Relaxed surfaces of PdCu5Sb3 (Pmmn)

Miller indices refer to the conventional cell with roughly a = 12.0 Å, b = 4.0 Å, c = 6.2 Å. A slab's termination, or an adsorbate's site, needn't be the most stable one. Unless it was free, the lattice is the bulk crystal's, which may come from another functional.

A (001) slab (20 Cu, 4 Pd and 12 Sb atoms), relaxed in RPBE:
36
Lattice="4.0735 0 0 0 12.2991 0 0 0 24.3735" pbc="T T F"
Sb 2.037 0 7.055
Sb 2.037 4.082 7.058
Sb 2.037 8.217 7.058
Cu 0 2.164 7.423
Cu 0 6.15 7.407
Cu 0 10.135 7.423
Pd 0 0 8.969
Cu 2.037 2.063 9.011
Cu 2.037 10.236 9.011
Cu 0 4.101 9.06
Pd 2.037 6.15 9.069
Cu 0 8.198 9.06
Cu 2.037 0 10.724
Cu 2.037 4.02 10.716
Cu 2.037 8.279 10.716
Sb 0 2.059 10.945
Sb 0 10.24 10.945
Sb 0 6.15 10.961
Sb 2.037 0 13.412
Sb 2.037 4.09 13.429
Sb 2.037 8.209 13.429
Cu 0 6.15 13.649
Cu 0 2.129 13.657
Cu 0 10.17 13.657
Pd 0 0 15.305
Cu 2.037 2.048 15.314
Cu 2.037 10.251 15.314
Cu 0 4.087 15.363
Pd 2.037 6.15 15.404
Cu 0 8.212 15.363
Cu 2.037 0 16.967
Cu 2.037 3.985 16.95
Cu 2.037 8.314 16.95
Sb 0 2.067 17.315
Sb 0 6.15 17.318
Sb 0 10.232 17.315

A (001) slab with S added as an adsorbate (40 Cu, 8 Pd, 1 S and 24 Sb atoms), relaxed in RPBE with the first 36 atoms held:
73
Lattice="8.147 0 0 0 12.2991 0 0 0 24.3735" pbc="T T F"
Sb 2.037 0 5.805
Sb 6.11 0 5.805
Sb 2.037 4.082 5.808
Sb 6.11 4.082 5.808
Sb 2.037 8.217 5.808
Sb 6.11 8.217 5.808
Cu 0 2.164 6.173
Cu 4.073 2.164 6.173
Cu 0 6.15 6.157
Cu 4.073 6.15 6.157
Cu 0 10.135 6.173
Cu 4.073 10.135 6.173
Pd 0 0 7.719
Pd 4.073 0 7.719
Cu 2.037 2.063 7.761
Cu 6.11 2.063 7.761
Cu 0 4.101 7.81
Cu 4.073 4.101 7.81
Pd 2.037 6.15 7.819
Pd 6.11 6.15 7.819
Cu 0 8.198 7.81
Cu 4.073 8.198 7.81
Cu 2.037 10.236 7.761
Cu 6.11 10.236 7.761
Cu 2.037 0 9.474
Cu 6.11 0 9.474
Cu 2.037 4.02 9.466
Cu 6.11 4.02 9.466
Cu 2.037 8.279 9.466
Cu 6.11 8.279 9.466
Sb 0 2.059 9.695
Sb 4.073 2.059 9.695
Sb 0 6.15 9.711
Sb 4.073 6.15 9.711
Sb 0 10.24 9.695
Sb 4.073 10.24 9.695
Sb 2.058 4.107 12.142
Sb 6.089 4.107 12.142
Sb 2.018 8.217 12.211
Sb 6.129 8.217 12.211
Sb 1.991 12.287 12.173
Sb 6.156 12.287 12.173
Cu 0 2.05 12.355
Cu 4.073 2.165 12.362
Cu 0 6.183 12.375
Cu 4.073 6.168 12.412
Cu 0 10.211 12.43
Cu 4.073 10.168 12.372
Cu 0 4.029 13.923
Pd 4.073 0.064 13.972
Cu 4.073 4.089 14.046
Cu 2.07 10.265 14.038
Cu 6.077 10.265 14.038
Cu 2.022 2.024 14.058
Cu 6.125 2.024 14.058
Cu 4.073 8.207 14.129
Pd 0 0.021 14.163
Pd 1.985 6.17 14.162
Pd 6.162 6.17 14.162
Cu 0 8.244 14.161
Cu 2.115 3.983 15.668
Cu 6.032 3.983 15.668
Cu 2.086 8.329 15.753
Cu 6.061 8.329 15.753
Cu 2.18 12.227 15.761
Cu 5.967 12.227 15.761
Sb 4.073 2.077 16.044
Sb 4.073 6.118 16.022
Sb 4.073 10.229 16.019
Sb 0 2.331 16.087
Sb 0 5.656 16.097
S 0 8.861 16.554
Sb 0 11.447 16.862

A (001) slab with S added as an adsorbate (40 Cu, 8 Pd, 1 S and 24 Sb atoms), relaxed in RPBE with the first 36 atoms held:
73
Lattice="8.147 0 0 0 12.2991 0 0 0 24.3735" pbc="T T F"
Sb 2.037 0 5.805
Sb 6.11 0 5.805
Sb 2.037 4.082 5.808
Sb 6.11 4.082 5.808
Sb 2.037 8.217 5.808
Sb 6.11 8.217 5.808
Cu 0 2.164 6.173
Cu 4.073 2.164 6.173
Cu 0 6.15 6.157
Cu 4.073 6.15 6.157
Cu 0 10.135 6.173
Cu 4.073 10.135 6.173
Pd 0 0 7.719
Pd 4.073 0 7.719
Cu 2.037 2.063 7.761
Cu 6.11 2.063 7.761
Cu 0 4.101 7.81
Cu 4.073 4.101 7.81
Pd 2.037 6.15 7.819
Pd 6.11 6.15 7.819
Cu 0 8.198 7.81
Cu 4.073 8.198 7.81
Cu 2.037 10.236 7.761
Cu 6.11 10.236 7.761
Cu 2.037 0 9.474
Cu 6.11 0 9.474
Cu 2.037 4.02 9.466
Cu 6.11 4.02 9.466
Cu 2.037 8.279 9.466
Cu 6.11 8.279 9.466
Sb 0 2.059 9.695
Sb 4.073 2.059 9.695
Sb 0 6.15 9.711
Sb 4.073 6.15 9.711
Sb 0 10.24 9.695
Sb 4.073 10.24 9.695
Sb 2.064 8.201 12.139
Sb 6.083 8.201 12.139
Sb 2.049 0.015 12.207
Sb 6.098 0.015 12.207
Sb 2.023 4.078 12.179
Sb 6.124 4.078 12.179
Cu 0 2.102 12.418
Cu 4.073 2.067 12.38
Cu 0 6.057 12.354
Cu 4.073 6.175 12.406
Cu 0 10.171 12.365
Cu 4.073 10.224 12.387
Cu 0 8.17 13.906
Cu 2.054 2.085 14.03
Cu 6.093 2.085 14.03
Cu 4.073 4.102 14.034
Cu 4.073 8.255 14.025
Pd 0 12.223 14.043
Pd 1.976 6.095 14.136
Pd 6.171 6.095 14.136
Cu 2.037 10.28 14.089
Cu 6.11 10.28 14.089
Cu 0 4.009 14.215
Pd 4.073 12.271 14.189
Cu 2.199 3.979 15.737
Cu 5.948 3.979 15.737
Cu 2.111 8.274 15.653
Cu 6.036 8.274 15.653
Cu 1.97 0.189 15.811
Cu 6.177 0.189 15.811
Sb 4.073 6.185 15.999
Sb 0 9.923 16.019
Sb 4.073 2.044 16.051
Sb 0 6.587 16.105
Sb 4.073 10.168 16.051
S 0 0.715 16.825
Sb 0 3.301 16.861

A (001) slab (40 Cu, 8 Pd and 24 Sb atoms), relaxed in RPBE with the first 36 atoms held:
72
Lattice="8.147 0 0 0 12.2991 0 0 0 24.3735" pbc="T T F"
Sb 2.037 0 5.805
Sb 6.11 0 5.805
Sb 2.037 4.082 5.808
Sb 6.11 4.082 5.808
Sb 2.037 8.217 5.808
Sb 6.11 8.217 5.808
Cu 0 2.164 6.173
Cu 4.073 2.164 6.173
Cu 0 6.15 6.157
Cu 4.073 6.15 6.157
Cu 0 10.135 6.173
Cu 4.073 10.135 6.173
Pd 0 0 7.719
Pd 4.073 0 7.719
Cu 2.037 2.063 7.761
Cu 6.11 2.063 7.761
Cu 0 4.101 7.81
Cu 4.073 4.101 7.81
Pd 2.037 6.15 7.819
Pd 6.11 6.15 7.819
Cu 0 8.198 7.81
Cu 4.073 8.198 7.81
Cu 2.037 10.236 7.761
Cu 6.11 10.236 7.761
Cu 2.037 0 9.474
Cu 6.11 0 9.474
Cu 2.037 4.02 9.466
Cu 6.11 4.02 9.466
Cu 2.037 8.279 9.466
Cu 6.11 8.279 9.466
Sb 0 2.059 9.695
Sb 4.073 2.059 9.695
Sb 0 6.15 9.711
Sb 4.073 6.15 9.711
Sb 0 10.24 9.695
Sb 4.073 10.24 9.695
Sb 2.036 4.059 12.169
Sb 6.111 4.059 12.169
Sb 2.037 8.185 12.171
Sb 6.11 8.185 12.171
Sb 2.036 12.275 12.158
Sb 6.111 12.275 12.158
Cu 0 2.097 12.408
Cu 4.073 2.099 12.407
Cu 0 6.124 12.396
Cu 4.073 6.121 12.398
Cu 0 10.148 12.405
Cu 4.073 10.148 12.405
Cu 2.038 2.02 14.067
Cu 6.109 2.02 14.067
Cu 0 4.054 14.108
Cu 4.073 4.056 14.108
Pd 2.035 6.116 14.143
Pd 6.112 6.116 14.143
Cu 0 8.186 14.102
Cu 4.073 8.189 14.102
Cu 2.036 10.226 14.062
Cu 6.111 10.226 14.062
Pd 0 12.27 14.055
Pd 4.073 12.272 14.051
Cu 2.037 3.962 15.696
Cu 6.11 3.962 15.696
Cu 2.038 8.279 15.687
Cu 6.109 8.279 15.687
Cu 2.037 12.269 15.714
Cu 6.11 12.269 15.714
Sb 0 2.039 16.065
Sb 4.073 2.04 16.065
Sb 0 6.12 16.061
Sb 4.073 6.118 16.06
Sb 0 10.195 16.058
Sb 4.073 10.2 16.061
